Relaxed structures: SrAl2Te4

In SrAl2Te4, a fraction x of the Te atoms was replaced by Se. Every composition used one cell of 14 atoms with 8 of these sites, and the atoms and the lattice relaxed.

SrAl2Te4 (P4/nbm), relaxed in PBEsol (our DFT code):
{"group": "P4/nbm", "origin": 2, "cell": {"a": 8.188, "c": 6.661}, "sites": [["Al", "2c", 0.25, 0.75, 0], ["Al", "2d", 0.25, 0.75, 0.5], ["Sr", "2a", 0.25, 0.25, 0], ["Te", "8m", 0.0734, 0.5734, 0.2496]]}

SrAl2Te4 (P4/nbm), relaxed in AM05 (VASP):
{"group": "P4/nbm", "origin": 2, "cell": {"a": 8.267, "c": 6.681}, "sites": [["Al", "2c", 0.25, 0.75, 0], ["Al", "2d", 0.25, 0.75, 0.5], ["Sr", "2a", 0.25, 0.25, 0], ["Te", "8m", 0.0751, 0.5751, 0.2489]]}

Sr2Al4Te5Se3 (P1), relaxed in r2SCAN (our DFT code):
14
Lattice="0.0065 -5.7956 5.7446 0.0014 5.8697 5.8184 -6.5197 0.0029 -0.0046" pbc="T T T"
Te -4.882 -0.876 2.831
Te -1.648 0.963 2.877
Te -1.644 -2.91 4.894
Te -4.859 2.975 4.913
Sr -0.125 5.78 5.775
Sr -0.032 0.019 5.858
Se -4.924 -2.754 6.797
Se -1.559 2.923 6.823
Al -6.492 -2.811 8.613
Al -3.263 -2.746 8.559
Se -1.571 -0.996 8.624
Al -3.195 2.976 8.6
Te -4.853 0.941 8.682
Al -0.009 2.957 8.668

SrAl2Te2Se2 (Pnc2), relaxed in AM05 (VASP):
{"group": "Pnc2", "cell": {"a": 6.407, "b": 8.096, "c": 8.008}, "sites": [["Al", "2a", 0, 0, 0.4954], ["Al", "2b", 0.5, 0, 0.4816], ["Se", "4c", 0.2416, 0.161, 0.3314], ["Sr", "2a", 0, 0, 0.0067], ["Te", "4c", 0.257, 0.6776, 0.1767]]}

SrAl2TeSe3 (Aem2), relaxed in r2SCAN (our DFT code):
{"group": "Aem2", "cell": {"a": 6.335, "b": 11.181, "c": 11.399}, "sites": [["Al", "4c", 0.0012, 0.25, 0.7481], ["Al", "4c", 0.4873, 0.25, 0.7406], ["Se", "4c", 0.2462, 0.25, 0.0882], ["Se", "8d", 0.2426, 0.0851, 0.7472], ["Sr", "4a", 0, 0, 0.0048], ["Te", "4c", 0.2632, 0.25, 0.424]]}

SrAl2Se4 (P4/nbm), relaxed in AM05 (VASP):
{"group": "P4/nbm", "origin": 2, "cell": {"a": 7.743, "c": 6.181}, "sites": [["Al", "2c", 0.25, 0.75, 0], ["Al", "2d", 0.25, 0.75, 0.5], ["Se", "8m", 0.0814, 0.5814, 0.2482], ["Sr", "2a", 0.25, 0.25, 0]]}

SrAl2Se4 (P4/nbm), relaxed in r2SCAN (our DFT code):
{"group": "P4/nbm", "origin": 2, "cell": {"a": 7.809, "c": 6.202}, "sites": [["Al", "2c", 0.25, 0.75, 0], ["Al", "2d", 0.25, 0.75, 0.5], ["Se", "8m", 0.0841, 0.5841, 0.2482], ["Sr", "2a", 0.25, 0.25, 0]]}
